Relaxed surfaces of CrVCo2Si2 (Pmn21)

Miller indices refer to the conventional cell with roughly a = 3.7 Å, b = 5.8 Å, c = 6.7 Å. A slab's termination, or an adsorbate's site, needn't be the most stable one. Unless it was free, the lattice is the bulk crystal's, which may come from another functional.

A (120) slab (40 Co, 20 Cr, 40 Si and 20 V atoms), relaxed in r2SCAN:
120
Lattice="6.7429 0 0 0 18.7228 0 0 0 25.025" pbc="T T F"
Si 4.216 4.549 7.243
Si 5.933 9.213 7.224
Si 4.216 13.911 7.243
Si 5.933 18.574 7.224
Cr 4.589 7.028 7.546
Cr 4.589 16.39 7.546
V 5.446 2.3 7.658
V 5.446 11.662 7.658
Co 6.335 5.067 7.84
Co 6.335 14.428 7.84
Co 3.825 0.383 7.895
Co 3.825 9.744 7.895
Co 0.399 7.485 8.04
Co 0.399 16.847 8.04
Co 3.043 2.823 8.116
Co 3.043 12.185 8.116
Cr 1.195 0.804 8.447
Cr 1.195 10.165 8.447
Si 0.841 3.308 8.474
V 2.115 5.497 8.456
Si 2.516 8.006 8.496
Si 0.841 12.669 8.474
V 2.115 14.858 8.456
Si 2.516 17.367 8.496
Si 5.94 6.42 9.566
Si 5.94 15.781 9.566
Si 4.188 1.745 9.667
V 5.472 8.94 9.739
Si 4.188 11.107 9.667
V 5.472 18.301 9.739
Cr 4.596 4.241 9.77
Cr 4.596 13.603 9.77
Co 6.359 2.214 10.124
Co 3.787 6.9 10.108
Co 6.359 11.576 10.124
Co 3.787 16.261 10.108
Co 2.967 0.002 10.332
Co 0.416 4.686 10.319
Co 2.967 9.363 10.332
Co 0.416 14.048 10.319
Cr 1.248 7.363 10.649
Cr 1.248 16.725 10.649
V 2.097 2.704 10.656
V 2.097 12.065 10.656
Si 0.817 0.48 10.91
Si 2.561 5.175 10.904
Si 0.817 9.842 10.91
Si 2.561 14.536 10.904
Si 5.922 3.574 11.858
Si 4.189 8.265 11.871
Si 5.922 12.935 11.858
Si 4.189 17.627 11.871
V 5.512 6.062 12.023
V 5.512 15.423 12.023
Cr 4.609 1.384 12.071
Cr 4.609 10.746 12.071
Co 3.775 4.008 12.391
Co 6.349 8.696 12.406
Co 3.775 13.369 12.391
Co 6.349 18.057 12.406
Co 0.404 1.863 12.634
Co 2.978 6.536 12.619
Co 0.404 11.224 12.634
Co 2.978 15.897 12.619
Cr 1.237 4.486 12.954
V 2.14 9.17 13.002
Cr 1.237 13.848 12.954
V 2.14 18.531 13.002
Si 2.551 2.296 13.167
Si 0.818 6.966 13.154
Si 2.551 11.658 13.167
Si 0.818 16.328 13.154
Si 5.932 0.695 14.121
Si 4.188 5.39 14.115
Si 5.932 10.057 14.121
Si 4.188 14.751 14.115
V 5.468 3.167 14.369
Cr 4.619 7.868 14.376
V 5.468 12.528 14.369
Cr 4.619 17.23 14.376
Co 3.788 1.184 14.706
Co 6.339 5.868 14.693
Co 3.788 10.546 14.706
Co 6.339 15.23 14.693
Co 2.987 3.656 14.901
Co 0.416 8.332 14.917
Co 2.987 13.017 14.901
Co 0.416 17.693 14.917
Cr 1.224 1.629 15.255
V 2.101 6.292 15.286
Cr 1.224 10.991 15.255
V 2.101 15.653 15.286
Si 0.817 4.125 15.358
Si 0.817 13.486 15.358
Si 2.569 8.812 15.459
Si 2.569 18.173 15.459
Si 5.888 7.226 16.529
Si 5.888 16.587 16.529
V 5.486 0.374 16.569
Si 4.213 2.562 16.551
Cr 4.566 5.066 16.578
V 5.486 9.735 16.569
Si 4.213 11.924 16.551
Cr 4.566 14.428 16.578
Co 6.414 3.047 16.909
Co 6.414 12.409 16.909
Co 3.771 7.747 16.985
Co 3.771 17.108 16.985
Co 0.454 5.488 17.13
Co 0.454 14.849 17.13
Co 2.963 0.804 17.185
Co 2.963 10.165 17.185
V 2.074 3.57 17.367
V 2.074 12.932 17.367
Cr 1.217 8.203 17.479
Cr 1.217 17.565 17.479
Si 0.844 1.321 17.782
Si 2.562 6.019 17.801
Si 0.844 10.682 17.782
Si 2.562 15.38 17.801

A (011) slab (24 Co, 12 Cr, 24 Si and 12 V atoms), relaxed in r2SCAN with the first 24 atoms held:
72
Lattice="3.6563 0 0 0 17.8469 0 0 0 26.4997" pbc="T T F"
Cr 0 0.059 11.745
Si 1.828 1.845 11.697
Cr 0 8.983 11.745
Si 1.828 10.768 11.697
Cr 1.828 4.348 11.945
Cr 1.828 13.271 11.945
Co 0 6.324 12.336
Co 0 15.247 12.336
Co 0 2.467 12.849
Si 1.828 7.556 12.768
Co 0 11.391 12.849
Si 1.828 16.479 12.768
Co 1.828 0.727 13.645
Co 1.828 9.651 13.645
Si 0 4.554 13.719
Si 0 13.477 13.719
Co 1.828 5.783 14.171
Co 1.828 14.707 14.171
V 0 7.744 14.55
V 0 16.667 14.55
V 1.828 3.12 14.736
V 1.828 12.044 14.736
Si 0 1.33 14.803
Si 0 10.253 14.803
Si 1.828 5.65 7.257
Si 1.828 14.574 7.257
Cr 0 3.918 7.439
Cr 0 12.841 7.439
Cr 1.828 8.123 7.625
Cr 1.828 17.047 7.625
Co 0 1.25 7.952
Co 0 10.173 7.952
Si 1.828 2.446 8.284
Si 1.828 11.369 8.284
Co 0 6.291 8.393
Co 0 15.215 8.393
Co 1.828 4.558 9.232
Co 1.828 13.482 9.232
Si 0 8.374 9.306
Si 0 17.298 9.306
Co 1.828 0.695 9.748
Co 1.828 9.619 9.748
V 0 2.652 10.124
V 0 11.576 10.124
V 1.828 6.952 10.336
V 1.828 15.875 10.336
Si 0 5.17 10.377
Si 0 14.093 10.377
Cr 0 5.185 16.143
Si 1.828 6.944 16.12
Cr 0 14.108 16.143
Si 1.828 15.868 16.12
Cr 1.828 0.537 16.387
Cr 1.828 9.46 16.387
Co 0 2.522 16.741
Co 0 11.445 16.741
Si 1.828 3.785 17.136
Si 1.828 12.708 17.136
Co 0 7.582 17.306
Co 0 16.506 17.306
Co 1.828 5.843 18.101
Co 1.828 14.767 18.101
Si 0 0.799 18.25
Si 0 9.722 18.25
Co 1.828 2.01 18.549
Co 1.828 10.933 18.549
V 0 3.761 18.885
V 0 12.685 18.885
V 1.828 8.163 19.02
V 1.828 17.086 19.02
Si 0 6.341 19.253
Si 0 15.265 19.253

A (112) slab (40 Co, 20 Cr, 40 Si and 20 V atoms), relaxed in r2SCAN with the first 40 atoms held:
120
Lattice="9.9469 0 0 -4.5709 12.6972 0 0 0 24.9712" pbc="T T F"
Cr 4.464 3.32 10.516
Cr -2.795 9.669 10.516
Si 2.843 1.381 10.714
Si 6.701 4.536 10.737
Si 5.531 7.73 10.714
Si -0.558 10.885 10.737
Co 0.676 0.804 10.846
Co 3.364 7.152 10.846
Co 2.558 4.838 11.844
Co 5.246 11.186 11.844
Si 6.472 1.108 11.944
Si -0.787 7.457 11.944
Si 0.383 4.279 11.974
Si 3.071 10.628 11.974
V 8.704 2.343 12.167
V 1.445 8.691 12.167
V 5.074 5.744 12.263
V -2.185 12.093 12.263
Co 4.306 1.415 12.451
Co 6.187 3.274 12.527
Co 6.994 7.764 12.451
Co -1.071 9.623 12.527
Cr -1.854 5.284 12.694
Cr 0.834 11.632 12.694
Cr 1.776 2.353 12.798
Cr 4.464 8.701 12.798
Si 0.155 0.414 12.995
Si 4.013 3.569 13.019
Si 2.843 6.762 12.995
Si -3.246 9.917 13.019
Co 0.676 6.185 13.127
Co 3.364 12.533 13.127
Co -0.13 3.87 14.126
Co 2.558 10.219 14.126
Si 3.784 0.141 14.226
Si 6.472 6.489 14.226
Si 7.642 3.311 14.256
Si 0.383 9.66 14.256
V 6.016 1.375 14.448
V -1.243 7.724 14.448
Co 5.177 0.332 7.343
Si 1.891 3.016 7.342
Co -2.081 6.68 7.343
Si 4.579 9.365 7.342
Si 5.678 6.159 7.377
Si -1.581 12.507 7.377
V 4.055 4.245 7.75
V -3.204 10.593 7.75
V 7.765 1.256 7.897
Co -0.29 3.172 7.884
V 0.506 7.605 7.897
Co 2.398 9.521 7.884
Co 1.665 5.165 7.951
Co 4.353 11.513 7.951
Cr 0.812 0.842 8.142
Cr 3.5 7.191 8.142
Cr 7.08 4.27 8.26
Si -0.539 5.355 8.304
Cr -0.179 10.618 8.26
Si 2.149 11.704 8.304
Si 5.537 2.326 8.363
Si -1.722 8.675 8.363
Co 3.354 1.752 8.508
Co 6.042 8.1 8.508
Co 5.252 5.82 9.595
Co -2.007 12.169 9.595
Si 9.179 2.061 9.734
Si 3.064 5.261 9.723
Si 1.92 8.41 9.734
Si 5.752 11.61 9.723
V 5.112 0.352 9.899
V 1.449 3.311 9.856
V -2.147 6.701 9.899
V 4.137 9.66 9.856
Co 6.984 2.374 10.161
Co -1.072 4.231 10.219
Co -0.274 8.723 10.161
Co 1.616 10.579 10.219
Cr 0.778 6.232 10.359
Cr 3.466 12.581 10.359
V 2.46 4.818 14.608
V 5.148 11.167 14.608
Co 1.631 0.452 14.763
Co 3.544 2.303 14.827
Co 4.319 6.801 14.763
Co 6.232 8.652 14.827
Cr 5.363 4.314 15.033
Cr -1.896 10.663 15.033
Cr 9.033 1.373 15.074
Cr 1.774 7.722 15.074
Si 1.34 2.617 15.234
Si 0.184 5.793 15.227
Si 4.028 8.965 15.234
Si 2.872 12.141 15.227
Co 7.948 5.21 15.405
Co 0.689 11.559 15.405
Co 7.245 2.971 16.505
Co -0.014 9.32 16.505
V 3.477 0.396 16.644
V 6.165 6.744 16.644
Si 5.002 2.367 16.657
V -0.249 3.856 16.735
Si 3.834 5.647 16.685
Si -2.257 8.716 16.657
V 2.439 10.205 16.735
Si -3.425 11.995 16.685
Co 1.597 5.801 16.974
Co 4.285 12.149 16.974
Co 0.852 1.495 17.081
Cr 2.748 3.387 17.107
Co 3.54 7.844 17.081
Cr 5.436 9.736 17.107
Cr 6.466 0.458 17.177
Cr -0.793 6.806 17.177
Si 8.652 1.638 17.592
Co 5.443 4.365 17.583
Si 1.393 7.986 17.592
Co -1.816 10.713 17.583
Si 7.614 4.939 17.674
Si 0.355 11.288 17.674

A (010) slab (8 Co, 4 Cr, 8 Si and 4 V atoms, net moment 1 μB), relaxed in r2SCAN with the first 10 atoms held:
24
Lattice="3.6563 0 0 0 6.7429 0 0 0 25.5067" pbc="T T F"
Si 0 5.919 10.674
Si 1.828 2.548 10.92
Co 0 3.774 11.384
Cr 0 1.231 12.126
V 1.828 5.503 12.382
Co 1.828 2.98 13.125
Si 0 4.194 13.605
Si 1.828 0.822 13.834
Co 0 6.352 14.315
V 0 2.131 15.057
Co 1.828 2.904 7.748
Si 0 4.353 7.715
Si 1.828 0.612 7.913
Co 0 6.367 8.551
V 0 2.107 9.094
Cr 1.828 4.645 9.498
Co 1.828 0.416 10.222
Cr 1.828 4.577 15.311
Co 1.828 0.387 16.12
Si 0 5.91 16.486
Si 1.828 2.527 16.885
Co 0 3.772 17.176
Cr 0 1.179 17.894
V 1.828 4.968 17.906
